Relaxed surfaces of AlO2H (Pmn21)

Miller indices refer to the conventional cell with roughly a = 2.8 Å, b = 4.2 Å, c = 4.7 Å. A slab's termination, or an adsorbate's site, needn't be the most stable one. Unless it was free, the lattice is the bulk crystal's, which may come from another functional.

A (010) slab (6 Al, 6 H and 12 O atoms), relaxed in r2SCAN:
24
Lattice="2.8324 0 0 0 4.715 0 0 0 28.2322" pbc="T T F"
H 1.416 3.764 7.102
O 1.416 4.467 7.754
Al 0 4.688 9.015
O 1.416 0.828 9.837
O 0 3.151 9.885
Al 1.416 2.406 10.784
H 1.416 4.684 11.222
O 0 1.712 11.974
O 1.416 4.081 12.016
H 0 2.321 12.781
Al 0 0.055 13.182
O 1.416 0.805 14.12
O 0 3.163 14.112
Al 1.416 2.413 15.05
H 1.416 4.678 15.451
O 0 1.724 16.217
O 1.416 4.07 16.258
H 0 2.327 17.011
Al 0 0.048 17.448
O 1.416 0.793 18.347
O 0 3.186 18.396
Al 1.416 2.33 19.217
O 0 2.109 20.478
H 0 1.407 21.13
